Computed properties of Ra2SrCd6As6 (P-31m)

Ra2SrCd6As6 was built from RaCd2As2 (P-3m1; itself a constructed crystal) by replacing 33.3% of the Ra by Sr in an ordered pattern.

How was it computed?
The geometry is from HSE06 (VASP, 450 eV cutoff) under symmetry constraints. Values from r2SCAN (VASP) follow a separate relaxation.

Computing times, on virtual CPUs of a shared Intel Xeon server
Method | k-points | One run
HSE06 (VASP) | 2×2×2 | 5 min on 8 CPUs
r2SCAN (VASP) | 3×4×4 | 4.6 min on 2 CPUs
LAK (VASP) | 3×4×4 | 11 min on 1 CPU
TASK (VASP) | 3×4×4 | 15 min on 1 CPU
SCAN0 (VASP) | 2×2×2 | 3.3 min on 12 CPUs
One run is the wall time to compute the 15-atom cell from scratch, at fixed geometry with those k-points, plus any analysis of its bands, orbitals and charges, which differs between methods. Semilocal runs correct the energies, forces and stresses of HSE06 (VASP) for a coarse k-mesh, and a single run's time leaves them out.

Spin-orbit coupling is left out of the properties listed below, though the crystal holds Ra. The HSE06 k-mesh is coarse, which can put its gap about 0.05 eV off.

Where are the atoms?
The crystal is trigonal (P-31m). Its primitive cell in POSCAR format:
Ra2SrCd6As6
1.0
0 0 7.784
0 7.8798 0
-6.8241 -3.9399 0
As Cd Sr Ra
6 6 1 2
Direct
0.7354 0.3288 0
0.7354 0.6712 0.6712
0.7354 0 0.3288
0.2646 0 0.6712
0.2646 0.3288 0.3288
0.2646 0.6712 0
0.3717 0.3329 0
0.3717 0.6671 0.6671
0.3717 0 0.3329
0.6283 0 0.6671
0.6283 0.3329 0.3329
0.6283 0.6671 0
0 0 0
0 0.3333 0.6667
0 0.6667 0.3333

What is known of its stability?
At 0 K, the machine-learned potential PET-MAD-S 1.6 finds no imaginary vibration at the zone centre. Its HSE06 energy of mixing from RaCd2As2 and SrCd2As2 in the P-3m1 structure is +10 meV/atom.

What does the calculation predict?
Property | Method and value
Band gap (eV) | HSE06 gives 0.74, r2SCAN gives 0.51
Formation energy (eV/atom) | HSE06 gives −0.709, r2SCAN gives −0.744
Volume per atom (Å³) | HSE06 gives 27.90, r2SCAN gives 27.96

In HSE06 the gap is direct in this ordered cell; the valence edge is mainly As p; the conduction edge is mainly As s and Cd s. SCAN0 typically makes a semiconductor's gap 0.7 eV too wide. The hybrid SCAN0 in the program VASP disagrees on the band gap, giving 1.57 eV. PBEsol in the program VASP disagrees on the band gap, giving 0.07 eV.